Relaxed point defects in Ba4SrHf5O15 (R-3m)

Each is one defect in a periodic cell, named by the atoms that it adds and removes. Nearby atoms may have rearranged, and its site needn't be the most stable one. Unless it was free, the lattice is the bulk crystal's, which may come from another functional.

O in place of one Hf atom (Ba12Hf14O46Sr3, charge -5, atomic moments summing to 0.9 μB), loosely relaxed in r2SCAN:
75
Lattice="-8.8381 -5.1027 0 -8.8381 5.1027 0 -2.946 -1.7009 -12.0203" pbc="T T T"
O -13.192 -4.204 -12.014
O -17.382 -1.779 -11.981
O -11.659 -1.718 -11.993
O -10.331 1.043 -11.965
O -10.502 -4.608 -11.92
O -7.475 -4.298 -11.939
O -5.68 -1.61 -11.867
O -13.142 0.74 -11.882
Hf -17.707 -0.067 -10.854
Hf -11.675 -0.031 -10.821
Hf -5.768 0.063 -10.844
Ba -14.646 1.685 -9.816
Ba -11.722 -3.417 -9.672
O -8.892 -3.436 -9.626
O -13.136 -0.954 -9.598
O -7.259 -0.925 -9.609
O -16.09 -0.786 -9.614
O -10.201 -0.78 -9.552
O -4.273 -0.768 -9.592
Ba -8.757 1.672 -9.626
O -14.757 -3.418 -9.538
O -18.978 -1.024 -9.481
O -11.802 1.659 -9.53
Hf -8.761 -1.731 -8.475
Hf -14.681 -1.681 -8.447
Hf -11.726 3.372 -8.389
O -10.292 -2.529 -7.252
O -11.664 -5.102 -7.241
O -13.242 -2.597 -7.212
O -7.34 -2.611 -7.211
O -4.411 -2.46 -7.182
O -16.229 -2.449 -7.246
Ba -17.626 -0.025 -7.219
O -14.582 0.012 -7.242
Ba -11.713 -0.031 -7.198
O -8.729 -0.012 -7.229
Ba -5.835 -0.017 -7.195
O -10.313 2.463 -7.149
Hf -11.768 -3.463 -6.012
Hf -14.641 1.689 -6.011
Hf -8.784 1.688 -5.976
O -7.167 0.932 -5.012
O -10.217 -4.253 -4.862
O -11.726 -1.76 -4.855
Ba -8.83 -1.782 -4.943
O -16.087 0.755 -4.904
O -13.165 0.83 -4.851
O -4.4 0.83 -4.866
Ba -14.672 -1.756 -4.792
O -10.186 0.731 -4.782
O -8.776 3.373 -4.762
O -5.948 -1.756 -4.725
Ba -2.925 -1.67 -4.445
Hf -11.707 -0.099 -3.563
Hf -17.556 0.053 -3.592
Hf -6.004 -0.032 -3.483
O -8.058 -0.397 -2.912
O -8.712 -3.262 -2.556
O -4.342 -0.572 -2.552
O -13.276 -0.961 -2.488
O -11.777 1.529 -2.461
Ba -11.688 -3.528 -2.351
O -1.246 -0.671 -2.404
O -6.033 1.733 -2.413
O -16.108 -0.737 -2.34
Ba -14.503 1.641 -2.349
Ba -9.039 1.929 -2.263
O -10.459 -0.951 -2.226
O -6.691 -1.194 -1.733
Hf -14.679 -1.738 -1.176
Hf -8.714 -1.647 -1.241
Sr -5.14 -0.241 -0.168
Sr -11.751 0.515 -0.165
Sr -9.131 4.925 -0.122
O -4.428 2.375 -0.021

Ba in place of one O atom (Ba13Hf15O44Sr3, charge +2), relaxed in r2SCAN:
75
Lattice="-8.8381 -5.1027 0 -8.8381 5.1027 0 -2.946 -1.7009 -12.0203" pbc="T T T"
Sr -8.976 -1.712 -12.019
O -13.352 0.878 -11.98
O -10.186 -4.055 -11.898
O -16.244 -3.809 -11.858
Hf -11.747 0.07 -10.881
Hf -6.046 0.143 -10.785
Hf -8.672 -4.797 -10.609
O -11.633 1.919 -9.89
O -8.576 -3.081 -9.758
O -16.152 -0.845 -9.657
O -4.494 -0.822 -9.655
Ba -11.813 -3.352 -9.632
O -14.624 -3.306 -9.642
O -10.32 -0.789 -9.605
O -13.21 -0.724 -9.585
O -10.162 -5.743 -9.507
Ba -5.807 -3.348 -9.519
O -7.402 -0.603 -9.492
Ba -8.782 1.702 -9.423
Hf -2.901 -1.628 -8.494
Hf -14.668 -1.661 -8.432
Hf -8.837 -1.605 -8.36
O -10.27 -2.603 -7.25
O -13.21 2.508 -7.303
O -10.3 2.553 -7.254
O -11.79 -5.113 -7.211
O -16.167 -2.554 -7.216
O -13.214 -2.534 -7.218
O -7.345 -2.546 -7.232
O -14.744 -0.003 -7.204
Ba -11.759 0.021 -7.205
Ba -5.842 0.019 -7.216
Ba -17.657 -0.002 -7.084
O -8.847 0.022 -7.141
Hf -11.755 -3.42 -6.027
Hf -14.707 1.69 -6.048
Hf -8.818 1.722 -5.969
Ba -14.691 -1.702 -4.915
O -5.901 -1.724 -4.886
Ba -11.748 3.377 -4.861
O -11.764 -1.72 -4.84
Ba -8.82 -1.729 -4.804
O -16.184 0.846 -4.766
O -10.282 0.846 -4.797
O -4.393 0.828 -4.811
O -13.222 0.853 -4.813
O -7.336 0.9 -4.755
O -8.862 3.416 -4.808
O -10.252 -4.232 -4.742
Hf -5.886 -0.1 -3.666
Hf -11.723 -0.052 -3.62
Hf -17.63 -0.081 -3.514
O -4.444 -1.106 -2.551
Ba -14.673 1.699 -2.593
Ba -11.697 -3.462 -2.54
O -16.052 -1.076 -2.516
O -10.262 -0.983 -2.448
O -13.21 -0.88 -2.393
O -7.367 -0.929 -2.42
O -1.544 -0.887 -2.376
O -11.684 1.577 -2.368
Ba -8.873 1.641 -2.385
O -5.626 1.364 -2.262
O -8.692 -3.625 -2.131
Hf -14.556 -2.024 -1.415
Hf -11.933 3.251 -1.255
Hf -8.805 -1.772 -1.143
O -13.301 2.136 -0.162
O -7.227 2.334 -0.122
O -10.41 -2.571 -0.046
Ba -16.135 -0.023 -0.001
Sr -11.619 0.001 -0.012
O -8.94 0 -0.006
O -3.436 0.004 -0.007
Sr -1.122 0.009 -0.012

Ba in place of one O atom (Ba13Hf15O44Sr3, charge +4), loosely relaxed in r2SCAN:
75
Lattice="-8.8381 -5.1027 0 -8.8381 5.1027 0 -2.946 -1.7009 -12.0203" pbc="T T T"
Sr -8.962 -1.722 -11.953
O -6.245 -1.749 -11.994
O -13.369 0.857 -11.965
O -10.214 -4.039 -11.858
O -16.246 -3.904 -11.909
Sr -3.886 -1.841 -11.857
Hf -11.775 0.035 -10.832
Hf -6.02 0.121 -10.787
Hf -8.699 -4.763 -10.528
O -11.74 1.85 -9.812
O -10.221 -5.877 -9.713
O -14.642 -3.307 -9.675
O -8.555 -3.108 -9.685
O -10.294 -0.818 -9.659
O -4.476 -0.835 -9.659
Ba -11.842 -3.35 -9.606
O -16.187 -0.835 -9.649
O -13.223 -0.774 -9.605
O -7.403 -0.621 -9.524
Ba -14.648 1.744 -9.509
Ba -8.842 1.714 -9.487
Hf -2.911 -1.657 -8.455
Hf -14.701 -1.68 -8.427
Hf -8.837 -1.578 -8.337
O -13.218 2.53 -7.291
O -10.297 2.568 -7.251
O -11.741 -5.091 -7.246
O -10.28 -2.57 -7.234
O -16.186 -2.541 -7.214
O -13.234 -2.538 -7.219
O -7.352 -2.524 -7.223
O -14.745 0.007 -7.231
Ba -11.772 0.014 -7.19
Ba -5.855 0.031 -7.226
Ba -8.83 -5.096 -7.076
O -8.856 0.038 -7.141
Hf -14.718 1.698 -6.09
Hf -11.77 -3.401 -6.017
Hf -8.826 1.723 -5.969
Ba -14.697 -1.693 -4.917
O -5.883 -1.706 -4.906
Ba -11.743 3.385 -4.863
O -11.792 -1.723 -4.814
Ba -8.839 -1.706 -4.818
O -16.196 0.844 -4.785
O -13.219 0.848 -4.843
O -10.294 0.832 -4.773
O -4.401 0.831 -4.821
O -8.886 3.422 -4.794
O -10.262 -4.223 -4.711
O -7.337 0.921 -4.746
Hf -5.887 -0.082 -3.695
Hf -11.756 -0.069 -3.605
Hf -17.642 -0.067 -3.549
Ba -5.75 -3.301 -2.779
O -4.402 -1.065 -2.55
Ba -11.685 -3.508 -2.464
O -16.107 -1.097 -2.492
O -10.299 -1.005 -2.41
O -7.369 -0.947 -2.449
O -11.707 1.578 -2.352
Ba -8.913 1.637 -2.406
O -13.312 -0.838 -2.347
O -10.333 4.225 -2.279
O -5.613 1.315 -2.212
O -8.586 -3.677 -2.052
Hf -14.604 -2.111 -1.414
Hf -8.805 -1.738 -1.166
Hf -11.933 3.257 -1.24
Ba -15.8 0.286 -0.379
O -13.403 2.118 -0.161
O -7.293 2.58 -0.075
O -10.338 -2.662 -0.034
Sr -11.631 -0.001 -0.016
O -8.895 0.022 -0.038

Ba in place of one O atom (Ba13Hf15O44Sr3, charge -2), loosely relaxed in r2SCAN:
75
Lattice="-8.8381 -5.1027 0 -8.8381 5.1027 0 -2.946 -1.7009 -12.0203" pbc="T T T"
O -13.197 -4.392 -12.01
O -10.152 -4.073 -12.011
O -11.81 -1.755 -11.993
Sr -14.66 -1.632 -12.018
O -16.029 0.85 -11.918
Sr -4.152 -1.948 -11.712
Hf -11.748 0.019 -10.884
Hf -17.516 0.05 -10.81
Hf -5.995 0.095 -10.819
Ba -11.746 -3.418 -9.664
O -14.681 -3.308 -9.669
O -8.735 -3.287 -9.673
O -11.858 1.743 -9.679
O -13.239 -0.814 -9.623
O -10.335 -0.83 -9.57
O -7.421 -0.692 -9.578
Ba -8.762 1.731 -9.555
O -10.238 -5.819 -9.492
O -16.137 -0.754 -9.497
O -4.515 -0.803 -9.522
Ba -14.781 1.643 -9.489
Hf -2.926 -1.66 -8.482
Hf -14.663 -1.685 -8.417
Hf -8.837 -1.677 -8.425
O -10.271 -2.622 -7.253
O -7.33 -2.583 -7.255
O -10.296 2.501 -7.261
O -11.769 -5.138 -7.157
O -16.16 -2.578 -7.222
O -13.21 -2.578 -7.23
Ba -17.649 0.006 -7.19
O -14.654 -0.017 -7.161
Ba -11.754 0.021 -7.248
Ba -5.861 0 -7.209
O -13.22 2.536 -7.221
O -8.815 -0.061 -7.103
Hf -11.739 -3.417 -6.016
Hf -14.694 1.711 -6.01
Hf -8.815 1.707 -6.007
O -11.683 -1.669 -4.911
O -5.93 -1.633 -4.921
Ba -11.75 3.402 -4.872
O -8.886 3.427 -4.856
O -10.273 -4.235 -4.776
Ba -14.698 -1.71 -4.826
Ba -8.802 -1.73 -4.788
O -16.17 0.834 -4.814
O -13.192 0.902 -4.818
O -10.258 0.877 -4.78
O -7.331 0.934 -4.769
O -4.382 0.871 -4.796
Hf -11.723 -0.039 -3.622
Hf -5.888 -0.004 -3.605
Hf -17.639 -0.038 -3.54
O -16.124 -1.02 -2.555
O -13.209 -0.975 -2.625
O -4.457 -1.041 -2.546
Ba -14.645 1.67 -2.54
Ba -11.758 -3.404 -2.423
O -8.705 -3.404 -2.443
O -10.305 -0.916 -2.378
O -7.374 -0.819 -2.409
O -1.517 -0.818 -2.363
O -11.77 1.609 -2.366
Ba -8.803 1.684 -2.359
O -5.719 1.566 -2.316
Hf -11.89 3.335 -1.28
Hf -8.798 -1.77 -1.154
Hf -14.55 -1.745 -1.244
O -13.032 -2.273 -0.055
O -3.457 0.116 -0.112
O -10.324 2.428 -0.075
Ba -16.327 0.002 -0.029
Sr -5.973 -0.035 -0.023
O -7.193 2.341 -0.017

Ba in place of one O atom (Ba13Hf15O44Sr3, charge -4), loosely relaxed in r2SCAN:
75
Lattice="-8.8381 -5.1027 0 -8.8381 5.1027 0 -2.946 -1.7009 -12.0203" pbc="T T T"
O -10.043 -3.964 -11.991
O -17.76 -1.673 -11.997
O -11.665 -1.651 -11.982
O -5.89 -1.759 -11.916
Sr -9.046 -1.663 -11.931
O -16.007 0.629 -11.89
O -10.229 0.855 -11.884
O -12.988 -4.383 -11.717
Hf -8.834 -5.081 -10.819
Hf -11.792 0.027 -10.823
Hf -5.861 0.018 -10.826
O -10.44 -5.867 -9.747
O -13.332 -0.8 -9.706
O -7.466 -0.778 -9.74
O -14.753 -3.371 -9.648
Ba -11.765 -3.363 -9.565
O -8.77 -3.368 -9.611
Ba -5.885 -3.386 -9.619
O -10.341 -0.858 -9.592
O -11.781 1.74 -9.639
Ba -8.828 1.728 -9.628
O -16.306 -0.878 -9.526
O -4.566 -0.914 -9.494
Hf -8.816 -1.668 -8.451
Hf -14.728 -1.682 -8.436
Hf -2.953 -1.661 -8.436
O -11.83 -5.076 -7.272
O -13.239 -2.546 -7.33
O -7.239 -2.461 -7.325
O -8.795 0.082 -7.286
O -10.225 2.666 -7.309
Ba -8.839 -5.047 -7.166
O -16.145 -2.529 -7.204
O -10.241 -2.53 -7.225
O -14.703 0.019 -7.225
Ba -11.755 0.02 -7.195
Ba -5.795 0.102 -7.232
O -13.149 2.49 -7.201
Hf -14.661 1.699 -6.003
Hf -8.838 1.805 -6.009
Hf -11.769 -3.363 -5.943
O -12.105 -1.476 -5.067
Ba -8.342 -1.418 -5.097
O -10.332 -4.557 -5.02
O -5.75 -1.63 -4.9
O -10.376 0.993 -4.916
O -7.348 -4.196 -4.812
Ba -14.764 -1.659 -4.792
O -4.453 0.893 -4.794
O -7.331 0.98 -4.808
Ba -11.767 3.395 -4.826
O -8.796 3.434 -4.826
O -13.291 0.96 -4.745
Hf -8.891 -5.038 -3.556
Hf -11.794 -0.011 -3.598
Hf -5.928 -0.019 -3.569
Ba -10.363 -2.45 -3.425
O -16.261 -0.941 -2.366
O -7.411 -0.888 -2.44
O -1.542 -0.881 -2.39
O -13.401 -0.748 -2.381
Ba -14.752 1.675 -2.379
Ba -8.879 1.686 -2.414
O -11.755 1.666 -2.334
O -4.603 -1.079 -2.249
Ba -3.51 1.21 -2.163
O -6.069 1.631 -2.232
O -8.538 -3.628 -1.98
Hf -14.792 -1.666 -1.2
Hf -11.789 3.308 -1.168
Hf -8.811 -1.722 -1.123
Sr -11.893 -0.045 -0.091
O -13.166 -2.439 -0.015
O -10.182 2.645 -0.033
Sr -8.893 5.068 -0.038

Ba in place of one O atom (Ba13Hf15O44Sr3, charge +3, atomic moments summing to 0.7 μB), loosely relaxed in r2SCAN:
75
Lattice="-8.8381 -5.1027 0 -8.8381 5.1027 0 -2.946 -1.7009 -12.0203" pbc="T T T"
O -13.346 0.889 -11.981
O -10.195 -4.072 -11.89
O -16.262 -3.823 -11.872
Hf -11.754 0.058 -10.865
Hf -6.049 0.16 -10.781
Hf -8.684 -4.756 -10.584
O -11.622 1.957 -9.948
O -8.547 -3.054 -9.766
O -14.628 -3.281 -9.671
O -16.164 -0.824 -9.652
O -4.478 -0.815 -9.676
Ba -11.824 -3.344 -9.62
O -10.313 -0.78 -9.615
O -13.21 -0.707 -9.579
O -10.171 -5.74 -9.529
Ba -5.805 -3.335 -9.531
O -7.391 -0.587 -9.49
Ba -8.792 1.704 -9.408
Hf -2.903 -1.631 -8.476
Hf -14.68 -1.652 -8.426
Hf -8.832 -1.593 -8.351
O -10.27 -2.602 -7.26
O -13.208 2.505 -7.314
O -10.303 2.551 -7.257
O -11.782 -5.11 -7.223
O -16.172 -2.553 -7.217
O -13.218 -2.537 -7.226
O -7.346 -2.544 -7.234
O -14.749 -0.003 -7.202
Ba -11.761 0.013 -7.188
Ba -5.843 0.024 -7.215
Ba -17.658 0.002 -7.083
O -8.849 0.02 -7.129
Hf -14.71 1.689 -6.054
Hf -11.76 -3.415 -6.029
Hf -8.817 1.718 -5.961
Ba -14.691 -1.706 -4.919
O -5.896 -1.724 -4.894
Ba -11.748 3.373 -4.856
O -11.764 -1.72 -4.846
Ba -8.823 -1.724 -4.816
O -16.189 0.849 -4.762
O -10.284 0.845 -4.788
O -4.392 0.823 -4.816
O -13.224 0.852 -4.814
O -8.862 3.413 -4.796
O -10.253 -4.23 -4.734
O -7.335 0.897 -4.747
Hf -5.882 -0.111 -3.675
Hf -11.733 -0.063 -3.62
Hf -17.637 -0.076 -3.533
Ba -14.679 1.694 -2.616
Ba -11.695 -3.476 -2.522
O -16.07 -1.076 -2.496
O -4.437 -1.118 -2.547
O -10.263 -0.999 -2.447
O -13.227 -0.902 -2.403
O -7.363 -0.933 -2.413
O -11.692 1.56 -2.351
Ba -8.886 1.633 -2.392
O -5.597 1.347 -2.261
O -10.366 4.212 -2.346
O -8.676 -3.662 -2.077
Hf -14.575 -2.056 -1.437
Hf -11.941 3.232 -1.258
Hf -8.811 -1.762 -1.156
O -13.323 2.127 -0.158
O -7.243 2.365 -0.131
O -10.399 -2.6 -0.048
Ba -16.076 -0.001 -0.006
Sr -11.631 0 -0.007
O -8.934 -0.002 -0.003
Sr -6.033 -0.005 0.001
O -3.405 -0.003 -0.003
Sr -1.099 -0.006 -0.001

Ba in place of one O atom (Ba13Hf15O44Sr3, charge +1, atomic moments summing to 0.5 μB), loosely relaxed in r2SCAN:
75
Lattice="-8.8381 -5.1027 0 -8.8381 5.1027 0 -2.946 -1.7009 -12.0203" pbc="T T T"
Sr -14.655 -1.716 -12.004
O -13.281 0.978 -11.991
O -10.216 -4.132 -11.94
O -16.208 -3.95 -11.881
Ba -19.235 -1.923 -11.824
Hf -11.745 0.049 -10.875
Hf -6.023 0.109 -10.77
Hf -8.676 -4.868 -10.659
O -8.636 -3.135 -9.759
Ba -11.796 -3.37 -9.655
O -4.441 -0.866 -9.719
O -11.596 1.784 -9.704
O -14.648 -3.327 -9.62
Ba -5.814 -3.342 -9.588
O -16.142 -0.813 -9.604
O -13.237 -0.755 -9.62
O -10.32 -0.841 -9.61
O -10.171 -5.771 -9.464
O -7.374 -0.649 -9.48
Ba -8.738 1.687 -9.419
Hf -2.898 -1.654 -8.473
Hf -14.662 -1.659 -8.42
Hf -8.832 -1.639 -8.376
O -10.266 -2.626 -7.268
O -13.221 2.517 -7.288
O -11.825 -5.112 -7.211
O -16.155 -2.57 -7.215
O -7.348 -2.57 -7.232
O -13.202 -2.53 -7.226
O -14.713 -0.015 -7.172
Ba -11.749 0.038 -7.233
Ba -5.843 0.01 -7.199
O -10.283 2.575 -7.212
Ba -17.639 -0.002 -7.119
O -8.856 0.008 -7.146
Hf -11.747 -3.412 -6.048
Hf -14.699 1.699 -6.026
Hf -8.809 1.719 -5.97
Ba -14.686 -1.704 -4.886
O -11.718 -1.694 -4.881
O -5.898 -1.688 -4.909
Ba -11.753 3.392 -4.858
O -10.254 -4.238 -4.786
Ba -8.808 -1.733 -4.799
O -16.171 0.867 -4.755
O -13.215 0.881 -4.79
O -10.278 0.889 -4.783
O -7.337 0.882 -4.759
O -4.387 0.855 -4.802
O -8.801 3.42 -4.818
Hf -17.626 -0.057 -3.554
Hf -5.882 -0.095 -3.642
Hf -11.718 -0.031 -3.632
Ba -11.762 -3.401 -2.598
O -4.443 -1.089 -2.536
O -16.076 -0.998 -2.464
O -13.171 -0.996 -2.505
O -10.249 -0.953 -2.475
O -10.383 4.203 -2.468
O -7.353 -0.923 -2.406
Ba -14.688 1.65 -2.448
Ba -8.843 1.66 -2.368
O -5.697 1.433 -2.294
O -11.712 1.544 -2.299
O -8.81 -3.568 -2.207
Hf -14.548 -1.945 -1.37
Hf -11.9 3.278 -1.251
Hf -8.822 -1.736 -1.158
Sr -1.184 0.212 -0.287
O -7.222 2.274 -0.095
O -13.215 2.351 -0.054
O -10.417 -2.48 -0.028
O -8.948 0.006 -0.019
Sr -6.003 -0.023 -0.018
O -3.443 0.028 -0.015

Ba in place of one O atom (Ba13Hf15O44Sr3, charge -1, atomic moments summing to 0.8 μB), loosely relaxed in r2SCAN:
75
Lattice="-8.8381 -5.1027 0 -8.8381 5.1027 0 -2.946 -1.7009 -12.0203" pbc="T T T"
O -13.215 -4.374 -12
O -10.14 -4.018 -11.995
O -11.804 -1.714 -12.013
Sr -8.912 -1.72 -12.012
O -16.107 0.748 -12.011
Sr -4.141 -1.993 -11.533
Hf -11.75 0.027 -10.872
Hf -5.995 0.093 -10.79
Hf -8.673 -4.953 -10.717
Ba -11.765 -3.391 -9.661
O -14.685 -3.297 -9.675
O -8.782 -3.218 -9.69
O -11.819 1.779 -9.703
O -10.234 -5.886 -9.607
O -13.239 -0.805 -9.621
O -10.335 -0.801 -9.576
O -7.434 -0.683 -9.57
Ba -8.806 1.753 -9.625
O -16.156 -0.763 -9.52
O -4.518 -0.794 -9.473
Ba -14.795 1.639 -9.446
Hf -14.665 -1.701 -8.418
Hf -2.914 -1.664 -8.441
Hf -8.845 -1.635 -8.395
O -7.325 -2.573 -7.26
O -10.282 2.518 -7.261
O -11.725 -5.124 -7.173
O -16.16 -2.567 -7.223
O -13.208 -2.58 -7.234
O -10.267 -2.599 -7.234
Ba -17.664 -0.004 -7.152
O -14.662 -0.012 -7.186
Ba -11.748 0.024 -7.236
Ba -5.867 0.007 -7.205
O -13.204 2.528 -7.212
O -8.822 -0.027 -7.12
Hf -11.739 -3.413 -6.009
Hf -14.696 1.695 -6.007
Hf -8.807 1.71 -6.011
Ba -14.681 -1.708 -4.868
O -11.709 -1.678 -4.886
O -5.922 -1.69 -4.882
Ba -11.74 3.393 -4.852
O -8.884 3.422 -4.86
O -10.275 -4.239 -4.768
Ba -8.802 -1.738 -4.777
O -16.184 0.833 -4.837
O -13.214 0.88 -4.794
O -10.262 0.871 -4.786
O -7.325 0.917 -4.78
O -4.388 0.863 -4.796
Hf -17.627 -0.048 -3.567
Hf -11.706 -0.035 -3.622
Hf -5.884 -0.043 -3.627
O -16.052 -1.035 -2.624
O -13.185 -0.974 -2.541
O -4.426 -1.024 -2.545
Ba -14.587 1.715 -2.515
Ba -11.7 -3.454 -2.412
O -8.698 -3.435 -2.408
O -10.296 -0.917 -2.383
O -7.374 -0.869 -2.432
O -1.485 -0.849 -2.357
O -11.758 1.596 -2.363
Ba -8.803 1.678 -2.363
O -5.805 1.47 -2.273
Hf -14.519 -1.864 -1.329
Hf -11.868 3.337 -1.259
Hf -8.791 -1.748 -1.159
Ba -16.419 0.197 -0.364
O -3.406 0.037 -0.057
O -13.106 -2.34 -0.025
Sr -11.705 0.052 -0.018
O -10.355 2.447 -0.032
O -7.22 2.458 -0.012

Ba in place of one O atom (Ba13Hf15O44Sr3, charge -3, atomic moments summing to 0.7 μB), loosely relaxed in r2SCAN:
75
Lattice="-8.8381 -5.1027 0 -8.8381 5.1027 0 -2.946 -1.7009 -12.0203" pbc="T T T"
O -16.127 -4.118 -12.002
O -10.062 -3.976 -11.989
O -11.693 -1.652 -11.995
O -5.92 -1.729 -11.958
Sr -9.047 -1.682 -11.931
O -16.022 0.648 -11.915
O -10.245 0.861 -11.898
O -13.008 -4.376 -11.732
Hf -8.834 -5.083 -10.82
Hf -11.796 0.028 -10.822
Hf -5.867 0.02 -10.813
O -10.419 -5.878 -9.729
O -13.327 -0.807 -9.7
O -7.446 -0.789 -9.72
O -14.737 -3.378 -9.631
Ba -11.769 -3.369 -9.566
O -8.767 -3.371 -9.617
Ba -5.885 -3.388 -9.617
O -16.282 -0.882 -9.555
O -10.333 -0.868 -9.611
O -11.774 1.728 -9.624
Ba -8.83 1.73 -9.621
O -4.547 -0.924 -9.519
Hf -8.818 -1.673 -8.462
Hf -14.724 -1.684 -8.431
Hf -2.949 -1.665 -8.431
O -11.832 -5.077 -7.27
O -13.244 -2.544 -7.305
O -7.25 -2.471 -7.309
O -8.798 0.08 -7.289
O -10.239 2.656 -7.28
Ba -8.837 -5.048 -7.18
O -16.159 -2.52 -7.203
O -10.242 -2.526 -7.223
O -14.703 0.017 -7.217
Ba -11.755 0.011 -7.202
Ba -5.786 0.098 -7.232
O -13.159 2.495 -7.192
Hf -14.664 1.699 -6.01
Hf -8.839 1.801 -6.014
Hf -11.756 -3.366 -5.938
Ba -8.351 -1.397 -5.153
O -10.305 -4.566 -5.018
O -12.086 -1.484 -5.037
O -5.778 -1.634 -4.892
O -10.358 0.946 -4.893
O -7.36 -4.195 -4.806
Ba -14.754 -1.67 -4.807
Ba -2.936 -1.69 -4.814
O -4.44 0.887 -4.777
O -7.323 0.965 -4.82
O -8.791 3.405 -4.804
O -13.304 0.961 -4.738
Hf -8.865 -5.083 -3.564
Hf -11.814 0.012 -3.597
Hf -5.932 -0.016 -3.572
Ba -10.328 -2.469 -3.45
O -7.405 -0.897 -2.455
Ba -5.911 -3.413 -2.382
O -16.24 -0.957 -2.394
O -13.362 -0.8 -2.395
O -1.537 -0.845 -2.392
Ba -8.884 1.669 -2.398
O -4.569 -1.03 -2.267
O -11.756 1.69 -2.348
O -6.082 1.62 -2.226
Ba -3.57 1.321 -2.147
O -8.546 -3.639 -2.003
Hf -14.802 -1.658 -1.182
Hf -11.789 3.325 -1.167
Hf -8.821 -1.729 -1.127
Sr -11.855 -0.039 -0.052
O -14.822 0.038 0.001
Sr -0.068 -0.012 -0.016
O -10.197 2.659 -0.026

Ba in place of one Hf atom (Ba13Hf14O45Sr3, charge -2), loosely relaxed in r2SCAN:
75
Lattice="-8.8381 -5.1027 0 -8.8381 5.1027 0 -2.946 -1.7009 -12.0203" pbc="T T T"
O -10.246 -4.124 -12.016
O -16.051 -3.732 -11.907
O -18.172 -1.823 -11.909
O -9.95 0.471 -11.92
Hf -17.712 -0.076 -10.798
Hf -11.693 0.011 -10.804
Hf -5.94 0.079 -10.81
O -8.655 -3.352 -9.771
O -4.455 -1.039 -9.778
O -13.377 -0.714 -9.749
O -10.433 -5.849 -9.585
Ba -11.787 -3.396 -9.614
O -14.572 -3.346 -9.594
O -10.321 -1.013 -9.623
Ba -8.829 1.702 -9.595
O -16.353 -0.934 -9.469
O -7.341 -0.675 -9.459
O -11.61 1.607 -9.456
Ba -14.728 1.7 -9.484
Hf -14.731 -1.679 -8.437
Hf -8.811 -1.708 -8.449
Hf -11.8 3.385 -8.423
O -10.288 -2.619 -7.284
O -7.367 -2.609 -7.259
O -4.455 -2.557 -7.254
O -11.894 -5.101 -7.248
O -16.154 -2.598 -7.205
O -13.215 -2.476 -7.242
Ba -17.679 -0.011 -7.182
O -14.71 0.023 -7.239
Ba -11.761 -0.017 -7.19
O -8.893 -0.019 -7.217
Ba -5.901 0.027 -7.188
O -10.303 2.63 -7.183
Hf -11.771 -3.415 -6.034
Hf -5.884 -3.385 -5.988
Hf -8.853 1.703 -6.013
O -10.226 -4.181 -4.909
O -11.805 -1.732 -4.865
O -6.017 -1.655 -4.909
O -10.29 0.761 -4.873
Ba -14.724 -1.704 -4.79
Ba -8.846 -1.702 -4.833
O -16.141 0.816 -4.842
O -13.23 0.888 -4.82
O -7.38 0.896 -4.841
O -4.415 0.854 -4.827
O -8.82 3.404 -4.824
Ba -11.768 3.406 -4.68
Hf -17.631 0.015 -3.598
Hf -11.783 -0.045 -3.602
Hf -5.927 0.027 -3.604
O -4.653 -1.022 -2.584
O -1.503 -0.599 -2.606
O -11.53 1.531 -2.503
Ba -11.824 -3.429 -2.412
O -8.659 -3.391 -2.394
O -10.38 -1.043 -2.413
O -16.24 -0.938 -2.377
O -13.318 -0.788 -2.397
O -7.469 -0.707 -2.39
Ba -14.683 1.678 -2.379
O -5.798 1.705 -2.382
Ba -8.845 1.753 -2.391
Hf -8.843 -1.704 -1.22
Hf -14.729 -1.704 -1.111
Ba -2.941 -1.678 -0.865
Sr -11.672 -0.082 -0.079
Sr -6.055 -0.052 -0.062
Sr -8.79 -4.933 -0.011
O -10.234 -2.691 -0.01
O -9.005 0.004 -0.011
O -3.687 0.479 -0.04
O -13.297 1.728 -0.026
O -9.552 2.963 -0.016
